Relaxed structures from a DFT study of cyclo[CH(SiCl2)CHCHCHCH] adsorbed on Si-terminated NiSi2(111)

They can include metastable forms and reference structures, such as a clean host or a free molecule. Learned potentials proposed many of the starting structures, and made any amorphous part.

A slab (C5Cl2H5Ni36Si73), relaxed in rev-vdW-DF2 with the first 54 atoms held:
121
Lattice="11.5344 0 0 -5.7672 9.9891 0 0 0 27.5" pbc="T T F"
Si 0 2.22 6
Si 3.845 2.22 6
Si 7.69 2.22 6
Si -1.922 5.55 6
Si 1.922 5.55 6
Si 5.767 5.55 6
Si -3.845 8.879 6
Si 0 8.879 6
Si 3.845 8.879 6
Ni 1.922 1.11 6.785
Ni 5.767 1.11 6.785
Ni 9.612 1.11 6.785
Ni 0 4.44 6.785
Ni 3.845 4.44 6.785
Ni 7.69 4.44 6.785
Ni -1.922 7.769 6.785
Ni 1.922 7.769 6.785
Ni 5.767 7.769 6.785
Si 0 0 7.57
Si 3.845 0 7.57
Si 7.69 0 7.57
Si -1.922 3.33 7.57
Si 1.922 3.33 7.57
Si 5.767 3.33 7.57
Si -3.845 6.659 7.57
Si 0 6.659 7.57
Si 3.845 6.659 7.57
Si 1.922 1.11 9.139
Si 5.767 1.11 9.139
Si 9.612 1.11 9.139
Si 0 4.44 9.139
Si 3.845 4.44 9.139
Si 7.69 4.44 9.139
Si -1.922 7.769 9.139
Si 1.922 7.769 9.139
Si 5.767 7.769 9.139
Ni 0 0 9.924
Ni 3.845 0 9.924
Ni 7.69 0 9.924
Ni -1.922 3.33 9.924
Ni 1.922 3.33 9.924
Ni 5.767 3.33 9.924
Ni -3.845 6.659 9.924
Ni 0 6.659 9.924
Ni 3.845 6.659 9.924
Si 0 2.22 10.709
Si 3.845 2.22 10.709
Si 7.69 2.22 10.709
Si -1.922 5.55 10.709
Si 1.922 5.55 10.709
Si 5.767 5.55 10.709
Si -3.845 8.879 10.709
Si 0 8.879 10.709
Si 3.845 8.879 10.709
Si -1.891 3.312 12.281
Si 1.955 3.311 12.281
Si 5.799 3.305 12.278
Si -3.805 6.639 12.281
Si 0.032 6.638 12.269
Si 3.869 6.638 12.279
Si -5.734 9.971 12.282
Si -1.876 9.965 12.274
Si 1.942 9.965 12.273
Ni -3.783 8.861 13.044
Ni 3.854 8.86 13.043
Ni 0.033 2.204 13.052
Ni 3.886 2.192 13.058
Ni 7.716 2.193 13.057
Ni -1.88 5.538 13.055
Ni 1.949 5.536 13.056
Ni 5.801 5.519 13.057
Ni 0.036 8.838 13.083
Si 5.804 7.76 13.744
Si 5.803 1.07 13.847
Si 9.65 1.086 13.849
Si 3.871 4.418 13.818
Si 7.736 4.42 13.817
Si 1.956 1.087 13.853
Si 0.036 4.421 13.864
Si -1.886 7.739 13.898
Si 1.963 7.738 13.899
Si 0.056 2.193 15.433
Si 3.895 2.178 15.449
Si 7.751 2.177 15.446
Si -1.861 5.518 15.467
Si 1.972 5.519 15.469
Si 5.824 5.531 15.47
Si -3.766 8.841 15.458
Si 0.056 8.806 15.474
Si 3.879 8.841 15.457
Ni 5.824 7.774 15.967
Ni 5.824 1.036 16.141
Ni 3.887 4.414 16.09
Ni 7.761 4.413 16.089
Ni 1.984 1.083 16.161
Ni 9.662 1.083 16.156
Ni 0.055 4.399 16.17
Ni -1.885 7.711 16.226
Ni 1.999 7.711 16.228
Si 5.824 3.281 16.789
Si -5.714 9.944 16.829
Si -1.886 3.309 16.896
Si 1.994 3.312 16.898
Si 0.054 6.614 16.929
Si -1.875 9.95 16.91
Si 1.984 9.949 16.908
Si 4.017 6.619 17.008
Si 7.631 6.618 17.006
C 4.596 6.679 18.93
C 7.052 6.676 18.927
Si 5.817 3.922 19
C 5.823 5.785 19.279
C 5.148 8.027 19.266
C 6.504 8.026 19.264
H -4.399 8.901 19.431
H 4.519 8.904 19.436
H -3.582 6.398 19.498
H 3.696 6.404 19.504
Cl 4.144 3.203 20.017
Cl 7.476 3.188 20.029
H 5.826 5.775 20.394

A slab (C5Cl2H5Ni36Si73), relaxed in rev-vdW-DF2 with the first 54 atoms held:
121
Lattice="11.5344 0 0 -5.7672 9.9891 0 0 0 27.5" pbc="T T F"
Si 0 2.22 6
Si 3.845 2.22 6
Si 7.69 2.22 6
Si -1.922 5.55 6
Si 1.922 5.55 6
Si 5.767 5.55 6
Si -3.845 8.879 6
Si 0 8.879 6
Si 3.845 8.879 6
Ni 1.922 1.11 6.785
Ni 5.767 1.11 6.785
Ni 9.612 1.11 6.785
Ni 0 4.44 6.785
Ni 3.845 4.44 6.785
Ni 7.69 4.44 6.785
Ni -1.922 7.769 6.785
Ni 1.922 7.769 6.785
Ni 5.767 7.769 6.785
Si 0 0 7.57
Si 3.845 0 7.57
Si 7.69 0 7.57
Si -1.922 3.33 7.57
Si 1.922 3.33 7.57
Si 5.767 3.33 7.57
Si -3.845 6.659 7.57
Si 0 6.659 7.57
Si 3.845 6.659 7.57
Si 1.922 1.11 9.139
Si 5.767 1.11 9.139
Si 9.612 1.11 9.139
Si 0 4.44 9.139
Si 3.845 4.44 9.139
Si 7.69 4.44 9.139
Si -1.922 7.769 9.139
Si 1.922 7.769 9.139
Si 5.767 7.769 9.139
Ni 0 0 9.924
Ni 3.845 0 9.924
Ni 7.69 0 9.924
Ni -1.922 3.33 9.924
Ni 1.922 3.33 9.924
Ni 5.767 3.33 9.924
Ni -3.845 6.659 9.924
Ni 0 6.659 9.924
Ni 3.845 6.659 9.924
Si 0 2.22 10.709
Si 3.845 2.22 10.709
Si 7.69 2.22 10.709
Si -1.922 5.55 10.709
Si 1.922 5.55 10.709
Si 5.767 5.55 10.709
Si -3.845 8.879 10.709
Si 0 8.879 10.709
Si 3.845 8.879 10.709
Si -1.889 3.31 12.285
Si 1.958 3.308 12.277
Si 5.798 3.306 12.281
Si -3.809 6.645 12.28
Si 3.876 6.642 12.266
Si 0.032 6.651 12.275
Si -5.731 9.969 12.277
Si -1.889 9.97 12.275
Si 1.946 9.966 12.275
Ni 1.959 5.54 13.041
Ni 3.872 8.853 13.041
Ni 0.04 2.197 13.055
Ni 3.883 2.195 13.059
Ni 7.719 2.183 13.064
Ni -1.875 5.543 13.064
Ni 5.791 5.536 13.055
Ni -3.804 8.858 13.059
Ni 0.031 8.861 13.087
Si 7.724 4.42 13.74
Si 9.653 1.077 13.82
Si 0.049 4.421 13.82
Si 3.875 4.414 13.832
Si 5.805 7.757 13.832
Si 1.973 1.081 13.858
Si 5.794 1.091 13.89
Si 1.958 7.749 13.865
Si -1.892 7.756 13.89
Si 0.087 2.17 15.439
Si 1.98 5.522 15.415
Si 3.898 8.844 15.415
Si 3.901 2.187 15.469
Si 7.737 2.174 15.476
Si -1.858 5.533 15.475
Si 5.829 5.514 15.469
Si -3.788 8.848 15.469
Si 0.034 8.86 15.478
Ni 7.757 4.402 15.978
Ni 9.681 1.054 16.104
Ni 0.084 4.409 16.104
Ni 3.895 4.404 16.117
Ni 5.823 7.745 16.116
Ni 1.988 1.073 16.171
Ni 5.816 1.102 16.212
Ni -1.89 7.732 16.212
Ni 1.968 7.743 16.174
Si -1.849 3.288 16.778
Si 3.907 6.624 16.837
Si 1.987 3.31 16.89
Si 0.05 6.615 16.898
Si -5.718 9.944 16.89
Si -1.87 9.96 16.927
Si 1.987 9.969 16.899
Si 5.868 3.385 16.996
Si 7.693 6.546 16.996
C 6.117 3.93 18.914
C 7.344 6.059 18.914
Si 9.093 3.636 19
C 5.211 5.089 19.204
C 5.887 6.262 19.204
C 7.486 4.559 19.298
H 4.141 4.979 19.376
H 5.447 7.244 19.376
H 5.889 3.028 19.503
H -3.523 6.709 19.503
Cl 8.867 1.829 20.014
Cl -0.995 4.75 20.007
H 7.476 4.565 20.411
